Relaxed structures from a DFT study of an N vacancy near the interface of SiO2 on GaN(1-100)

They can include metastable forms and reference structures, such as a clean host or a free molecule. Learned potentials proposed many of the starting structures, and made any amorphous part.

A periodic cell (Ga160H8N159O140Si70, charge +1), relaxed in HSE06:
537
Lattice="12.7344 10.3688 0 -12.7344 10.3688 0 -0.7418 0.9081 25.2844" pbc="T T T"
N -1.839 4.691 0.428
N -1.838 15.067 0.409
Ga 1.427 13.041 0.549
Ga -1.83 2.715 0.599
Ga 1.393 7.963 0.616
N 10.851 9.883 0.647
N -11.271 10.03 0.604
Ga -1.834 13.103 0.59
N 1.404 15.031 0.621
N 4.581 15.209 0.638
Ga 1.392 18.408 0.599
Ga 1.406 2.782 0.698
N -5.019 4.608 0.703
N 1.398 4.747 0.674
N 4.575 4.827 0.652
Ga -1.808 7.92 0.651
Ga -5 8.018 0.694
Ga 7.742 8.011 0.697
N -1.884 9.881 0.669
O 1.458 10.078 0.673
N -5.02 14.979 0.7
Ga -1.795 18.299 0.664
Ga -8.189 8.045 0.805
Ga 4.562 8.038 0.791
N -8.115 10.002 0.828
N 4.625 10.005 0.837
Ga -8.14 13.236 0.815
Ga 4.619 13.271 0.833
N -5.04 9.99 0.902
N 7.695 9.981 0.903
Ga -5.006 13.068 0.943
Ga 7.737 13.064 0.943
Ga -0.214 0.231 1.498
Ga -0.26 5.402 1.477
Ga -3.394 15.73 1.544
Ga -0.233 15.763 1.451
N -0.223 2.183 1.578
Ga -3.398 5.355 1.55
Ga 2.974 5.465 1.606
N -3.389 7.308 1.624
N -0.177 7.381 1.589
Ga -0.324 10.629 1.591
N -0.208 12.542 1.555
Ga 2.955 15.823 1.58
N -3.393 17.677 1.627
N -0.175 17.72 1.585
Ga -6.558 5.43 1.658
Ga 6.176 5.418 1.66
N -6.572 7.37 1.685
N 2.918 7.435 1.671
N 6.156 7.365 1.685
Ga -9.749 10.642 1.694
Ga -3.412 10.581 1.735
Ga 9.35 10.574 1.723
N -3.325 12.522 1.719
N 9.403 12.518 1.727
N -9.752 12.595 1.691
N 2.989 12.589 1.678
N 2.912 17.768 1.666
Ga -6.594 10.63 1.839
Ga 3.081 10.678 1.769
N -6.617 12.569 1.837
N 6.122 12.567 1.846
Ga 6.169 10.63 1.852
N -0.223 15.147 3.336
Ga -0.224 2.815 3.42
N -3.387 4.769 3.42
N -0.229 4.784 3.35
N 2.972 4.809 3.438
Ga -0.202 7.989 3.441
N -0.205 9.958 3.396
Ga -0.209 13.196 3.408
N -3.382 15.139 3.413
N 2.97 15.172 3.425
Ga -0.198 18.363 3.42
N -0.206 20.33 3.371
Ga -3.362 2.815 3.524
Ga 2.968 2.846 3.51
Ga -6.576 7.996 3.526
Ga -3.386 7.964 3.468
Ga 2.944 8.011 3.518
Ga 6.161 7.991 3.528
Ga 9.352 7.965 3.468
N -3.383 9.925 3.529
N 9.351 9.924 3.523
N -9.768 9.972 3.497
N 2.963 9.97 3.517
Ga -3.359 13.189 3.52
Ga 2.962 13.227 3.507
N -6.578 15.166 3.497
N 6.154 15.166 3.494
Ga 2.94 18.382 3.496
N -6.586 9.945 3.61
N 6.149 9.942 3.617
Ga -6.582 13.215 3.612
Ga 6.155 13.219 3.619
Ga 1.352 5.418 4.348
Ga -1.784 15.783 4.34
Ga 1.353 15.794 4.338
N -1.772 2.175 4.41
N 1.357 2.2 4.38
Ga -4.965 5.417 4.395
Ga -1.792 5.41 4.352
Ga 4.553 5.433 4.408
N -8.195 7.382 4.42
N -4.97 7.362 4.419
N -1.778 7.363 4.387
N 1.357 7.374 4.416
N 4.541 7.381 4.424
N 7.764 7.361 4.419
Ga -11.381 10.609 4.371
Ga -1.785 10.59 4.403
Ga 1.354 10.619 4.394
Ga 10.965 10.584 4.381
N -1.763 12.544 4.399
N -4.953 12.552 4.444
N 1.359 12.567 4.376
Ga -4.96 15.785 4.393
Ga 4.547 15.808 4.398
N -1.774 17.731 4.383
N 1.357 17.742 4.411
Ga -8.197 10.609 4.459
Ga -4.969 10.592 4.46
Ga 4.553 10.614 4.48
Ga 7.776 10.591 4.461
N -8.196 12.566 4.458
N 4.534 12.566 4.454
N 7.777 12.55 4.451
Ga -1.793 2.822 6.24
Ga 1.363 2.827 6.222
N -4.972 4.781 6.232
N -1.797 4.78 6.199
N 1.364 4.786 6.193
N 4.56 4.79 6.239
Ga -1.78 8 6.239
N -11.366 9.969 6.21
N -1.783 9.956 6.228
N 1.368 9.967 6.218
N 10.952 9.957 6.22
Ga -1.79 13.195 6.233
Ga 1.363 13.202 6.222
N -4.969 15.149 6.23
N -1.793 15.15 6.191
N 1.364 15.156 6.186
N 4.558 15.16 6.233
Ga -1.776 18.371 6.231
Ga 1.371 18.382 6.249
Ga -8.19 8.013 6.266
Ga -4.977 8.004 6.261
Ga 1.371 8.01 6.259
Ga 4.548 8.009 6.273
Ga 7.761 8.003 6.26
N -8.189 9.963 6.272
N -4.975 9.956 6.277
N 4.546 9.961 6.281
N 7.76 9.956 6.277
Ga -8.181 13.204 6.277
Ga -4.965 13.195 6.272
Ga 4.552 13.208 6.276
Ga 7.769 13.195 6.276
Ga 2.952 5.425 7.141
N -9.784 12.56 7.146
N 2.95 12.56 7.144
Ga -0.216 15.792 7.146
Ga 2.951 15.798 7.137
N -0.214 2.186 7.155
Ga -3.378 5.415 7.156
Ga -0.217 5.419 7.15
N -6.587 7.373 7.163
N -3.369 7.367 7.155
N -0.2 7.373 7.201
N 2.953 7.379 7.2
N 6.151 7.372 7.164
Ga -9.787 10.604 7.163
Ga -6.585 10.602 7.163
Ga -3.373 10.6 7.162
Ga -0.207 10.601 7.165
Ga 2.948 10.606 7.17
Ga 6.155 10.603 7.168
Ga 9.367 10.599 7.159
N -6.57 12.56 7.16
N -3.373 12.557 7.176
N -0.214 12.556 7.151
N 6.162 12.56 7.161
N 9.359 12.556 7.182
Ga -6.566 15.79 7.152
Ga -3.373 15.785 7.152
Ga 6.164 15.792 7.151
N -3.366 17.736 7.152
N -0.198 17.743 7.199
N 2.952 17.75 7.197
Ga -0.206 20.968 7.158
Ga -0.223 2.83 8.983
N -3.38 4.78 8.995
N -0.219 4.788 8.989
N 2.955 4.79 8.969
Ga -6.593 8.011 9.005
Ga -3.363 8.011 8.989
Ga 6.145 8.011 9.006
N -9.779 9.966 8.988
N -6.59 9.961 8.981
N -3.38 9.967 8.988
N -0.205 9.961 8.99
N 2.955 9.966 8.991
N 6.146 9.961 8.984
N 9.355 9.967 8.987
Ga -9.774 13.2 8.971
Ga -6.568 13.205 8.991
Ga -3.389 13.199 9.019
Ga -0.224 13.202 8.981
Ga 2.96 13.203 8.969
Ga 6.166 13.206 8.993
Ga 9.345 13.198 9.024
N -3.378 15.149 8.992
N -6.563 15.158 8.988
N -0.221 15.158 8.986
N 2.954 15.16 8.966
N 6.17 15.159 8.988
Ga -3.362 18.38 8.986
N -0.204 20.329 8.987
Ga -0.18 8.011 9.059
Ga 2.956 8.02 9.06
Ga -0.18 18.381 9.056
Ga 2.956 18.39 9.057
N -1.799 2.196 9.94
N 1.369 2.175 9.862
Ga -4.965 5.402 9.934
Ga 4.559 5.436 9.873
Ga 1.371 5.45 9.908
N -4.97 7.355 9.856
N -1.781 7.364 9.949
N 7.767 7.355 9.856
Ga -11.356 10.577 9.936
Ga -8.184 10.59 9.906
Ga -4.998 10.62 9.871
Ga -1.789 10.606 9.909
Ga 1.378 10.579 9.937
Ga 4.551 10.591 9.907
Ga 7.74 10.619 9.874
Ga 10.947 10.604 9.908
N 1.368 12.544 9.858
N -8.168 12.551 9.863
N -4.992 12.576 9.944
N -1.799 12.566 9.937
N 4.565 12.552 9.862
N 7.741 12.576 9.948
Ga -4.964 15.77 9.933
Ga 1.37 15.821 9.906
Ga 4.557 15.806 9.873
N -1.781 17.732 9.947
Ga -1.803 5.409 9.95
N -8.185 7.387 9.976
N 4.552 7.386 9.973
Ga -1.805 15.778 9.951
N 1.4 7.396 10.075
N 1.401 17.766 10.075
Ga 1.377 2.868 11.64
Ga -4.962 8.033 11.641
Ga 7.774 8.029 11.643
Ga 1.375 13.239 11.636
N 1.363 4.832 11.716
N 4.562 4.8 11.674
N 10.948 9.95 11.72
N -8.203 9.956 11.723
N -5.014 9.977 11.667
N -1.786 9.953 11.721
N 4.532 9.957 11.722
N 7.723 9.975 11.669
Ga -8.18 13.212 11.664
Ga 4.553 13.213 11.663
N 1.362 15.201 11.714
N 4.561 15.169 11.673
Ga -1.791 2.846 11.779
N -4.945 4.774 11.794
N -1.824 4.795 11.799
Ga -8.16 8.022 11.845
Ga -1.775 8.006 11.772
Ga 4.577 8.023 11.838
N -11.35 9.93 11.757
N 1.384 9.932 11.755
Ga -5.02 13.2 11.808
Ga -1.793 13.216 11.776
Ga 7.715 13.2 11.812
N -4.947 15.141 11.79
N -1.83 15.163 11.803
Ga -1.778 18.37 11.771
Ga 1.411 8.013 12.013
Ga 1.412 18.38 12.014
N -9.782 12.592 12.516
N 2.948 12.596 12.514
N -0.163 2.146 12.616
N -6.484 7.33 12.603
N 6.25 7.331 12.603
N -3.414 7.425 12.641
Ga -3.41 10.58 12.586
Ga 9.327 10.577 12.589
N -3.396 12.513 12.633
N -0.164 12.517 12.612
N 9.339 12.511 12.637
Ga -6.587 15.743 12.646
Ga 6.147 15.743 12.646
N -3.414 17.783 12.645
Ga -0.211 5.371 12.748
Ga 2.986 5.41 12.653
Ga -6.6 10.543 12.661
Ga -0.202 10.549 12.689
Ga 6.136 10.543 12.659
Ga -9.773 10.612 12.716
Ga 2.961 10.615 12.712
N -6.64 12.507 12.716
N 6.092 12.506 12.717
Ga -0.213 15.737 12.746
Ga 2.985 15.78 12.653
Ga -0.204 20.914 12.689
Ga -3.387 5.445 12.803
Ga -3.397 15.802 12.816
N -0.241 7.326 12.907
N -0.243 17.691 12.9
N 3.102 7.375 13.088
N 3.102 17.738 13.104
H -3.372 12.786 13.615
H 9.367 12.78 13.62
O 2.896 4.442 14.149
O 2.885 14.815 14.15
Si 0.047 2.765 14.245
O -0.168 4.345 14.246
Si -6.361 7.962 14.248
Si 6.372 7.965 14.248
Si -3.519 8.182 14.247
O -6.64 9.531 14.178
O 6.095 9.534 14.178
O -3.581 9.774 14.18
O 9.165 9.767 14.182
H -9.846 10.272 14.197
H 2.882 10.278 14.193
Si 0.04 13.134 14.242
Si -9.833 13.227 14.159
Si 2.893 13.231 14.156
O -0.189 14.712 14.246
O -6.743 14.776 14.173
O 5.981 14.771 14.169
Si -3.518 18.543 14.25
O -0.228 9.621 14.261
Si -6.973 13.207 14.321
Si 5.751 13.202 14.321
O -0.24 19.984 14.259
Si -0.588 8.086 14.511
Si -0.589 18.446 14.504
O -3.23 5.07 14.581
O -3.324 15.38 14.594
O 1.516 2.298 14.778
O -8.454 12.716 14.81
O 1.509 12.675 14.781
O 4.269 12.716 14.809
O -7.522 7.074 14.936
O 5.202 7.086 14.933
Si 3.629 7.501 14.865
O -4.905 7.599 14.88
O 7.826 7.6 14.882
O -2.131 7.765 14.931
Si 3.639 17.852 14.888
O -2.13 18.111 14.928
O -1.075 1.952 15.068
O -1.07 12.302 15.061
O -6.054 12.536 15.43
O 6.657 12.527 15.439
O -9.031 8.912 15.694
O 3.682 8.925 15.68
O 0.167 17.765 15.747
O 2.822 6.471 15.8
O 0.154 7.414 15.766
O 2.852 16.82 15.845
Si -3.361 4.747 16.148
Si -3.395 15.073 16.17
O -4.825 4.16 16.443
Si -1.356 2.338 16.607
O -2.329 3.593 16.608
Si -1.38 12.66 16.599
O -2.344 13.922 16.591
O -4.838 14.491 16.579
Si 7.267 13.119 16.806
Si -5.521 13.075 16.851
O -4.592 11.831 17.228
O 8.236 11.903 17.16
O -3.132 16.256 17.236
O 0.043 2.749 17.284
O -3.161 5.905 17.256
Si 3.893 9.15 17.288
Si -8.827 9.159 17.301
O 0.003 13.035 17.327
Si 2.774 6.41 17.426
Si 0.089 7.583 17.386
O -2.026 11.394 17.355
O 10.77 11.449 17.409
Si 0.098 17.973 17.363
Si 2.777 16.788 17.474
O 0.396 9.147 17.646
O 0.416 19.543 17.572
O -9.923 10.297 17.663
O 2.785 10.265 17.683
O 1.242 6.576 17.914
O 3.637 7.682 17.945
O 1.236 16.966 17.925
O -9.105 7.704 17.971
O -7.444 9.624 18.031
O 5.285 9.627 17.986
O -6.56 13.336 18.046
O 6.304 13.436 18.048
O 3.398 5.066 18.057
O -1.261 7.279 18.19
Si -3.397 11.48 18.204
Si 9.36 11.495 18.198
O 3.393 15.463 18.157
O -1.263 17.688 18.16
Si 1.452 9.949 18.543
Si -11.285 9.995 18.484
Si -2.637 6.563 18.626
Si -2.629 16.952 18.595
Si 0.445 2.514 18.828
O 9.032 10.072 18.8
O -3.663 10.085 18.892
Si 0.434 12.832 18.866
O -3.801 7.556 19.14
O -11.917 11.339 19.064
O 0.824 11.295 19.141
O 1.658 13.79 19.14
O -3.809 17.93 19.095
O 1.666 3.452 19.16
O 9.424 12.645 19.334
O -3.286 12.693 19.272
Si 3.103 14.393 19.344
Si 3.072 4.14 19.351
O 4.177 13.202 19.389
Si 5.767 12.987 19.491
Si -7.112 9.883 19.622
Si 5.654 9.917 19.561
Si -7.008 12.994 19.553
O -8.569 13.364 19.6
O 1.894 8.953 19.722
O 6.122 11.446 19.745
O 1.843 19.381 19.68
O -0.768 2.946 19.781
Si 8.55 8.939 19.821
O -0.752 13.281 19.849
O -2.316 5.631 19.936
Si -4.17 8.932 19.873
O -6.757 11.439 19.856
O -2.312 16.039 19.921
O 6.937 9.027 20.035
O -5.781 9.052 20.082
Si -2.131 2.414 20.434
Si -2.176 12.834 20.436
O -8.421 9.568 20.543
O 4.328 9.739 20.494
O 2.96 5.028 20.687
O -6.226 13.825 20.712
O 6.404 13.817 20.735
Si -9.82 8.787 20.844
O 3.123 15.055 20.811
Si 2.96 8.969 20.92
O 3.306 17.612 20.937
O 10.886 11.298 20.968
O -2.005 11.374 21.058
O -4.567 5.361 21.166
O 5.431 5.8 21.208
O -3.277 9.071 21.243
O 9.422 9.11 21.194
O -4.588 15.824 21.164
O 5.476 16.203 21.241
Si -2.97 5.097 21.324
O 3.436 7.502 21.304
Si -2.994 15.538 21.306
O -2.639 3.52 21.488
O -2.695 13.954 21.464
Si -6.038 15.202 21.528
Si 6.698 15.178 21.545
Si 3.878 16.262 21.532
Si 3.859 5.998 21.573
O -0.596 9.231 21.763
Si -2.05 9.965 21.818
O -0.683 19.368 21.776
Si -2.029 20.291 21.785
O -10.681 9.167 22.146
O 2.078 9.591 22.124
O -2.385 5.767 22.716
O -2.389 16.18 22.701
Si 0.607 9.619 22.798
Si 0.574 19.665 22.789
O 3.498 5.712 23.143
O -12.429 10.878 23.129
O 3.488 16.151 23.115
O 0.234 11.184 23.248
O -6.025 15.073 23.152
O 6.725 15.06 23.17
O 10.508 10.42 23.304
O -2.212 10.366 23.37
O 8.196 11.041 23.832
O -4.51 11.065 23.843
O -7.301 11.081 23.894
O 5.393 11.088 23.903
O -10.106 11.265 23.851
O -4.45 6.624 23.977
O 2.544 11.425 23.985
O -4.467 16.992 23.97
Si -2.846 6.453 24.114
O -7.097 6.819 24.14
O 5.618 6.818 24.148
O 0.6 8.712 24.128
Si -2.861 16.851 24.104
O 0.548 18.797 24.148
Si -5.823 5.861 24.258
Si -2.978 11.398 24.305
Si 9.734 11.395 24.287
Si -11.639 11.658 24.267
Si -5.836 16.231 24.254
O -2.659 2.589 24.373
O 0.789 2.851 24.377
Si 4.032 6.588 24.381
O -2.235 7.89 24.396
Si 1.052 11.925 24.402
O -2.572 12.947 24.372
Si 4.047 16.986 24.369
O -2.292 18.299 24.385
O -9.254 8.091 24.522
O 3.441 8.06 24.527
H -5.687 8.743 24.463
H 7.016 8.738 24.464
Si 6.848 11.537 24.548
Si -5.873 11.552 24.547
Si -8.704 11.667 24.506
Si 4.027 11.72 24.54
O -8.652 13.258 24.559
O 4.097 13.31 24.563
O -5.771 13.123 24.66
O 6.93 13.107 24.666
H 0.692 5.95 24.981
H 0.693 16.332 24.962
